Relaxed surfaces of B3TiMgGa (P-3m1)

Miller indices refer to the conventional cell with roughly a = 3.0 Å, c = 16.6 Å. A slab's termination, or an adsorbate's site, needn't be the most stable one. Unless it was free, the lattice is the bulk crystal's, which may come from another functional.

A (0001) slab (6 B, 2 Ga, 2 Mg and 2 Ti atoms), relaxed in r2SCAN with the first 6 atoms held:
12
Lattice="3.0524 0 0 -1.5262 2.6434 0 0 0 28.9356" pbc="T T F"
Mg 0 0 11.719
B 0 1.762 13.441
B 1.526 0.881 13.461
Ti 0 0 15.057
B 0 1.762 16.65
B 1.526 0.881 16.655
Ga 0 1.762 7.136
Ga 1.526 0.881 9.399
Ti 0 0 18.253
B 1.526 0.881 19.849
B 0 1.762 19.85
Mg 0 0 21.642

A (0001) slab (6 B, 2 Ga, 2 Mg and 2 Ti atoms), relaxed in r2SCAN:
12
Lattice="3.0524 0 0 -1.5262 2.6434 0 0 0 29.1301" pbc="T T F"
Ga 1.526 0.881 7.191
Mg 0 0 9.6
B 1.526 0.881 11.364
B 0 1.762 11.366
Ti 0 0 12.969
B 1.526 0.881 14.564
B 0 1.762 14.566
Ti 0 0 16.161
B 1.526 0.881 17.764
B 0 1.762 17.766
Mg 0 0 19.53
Ga 0 1.762 21.939
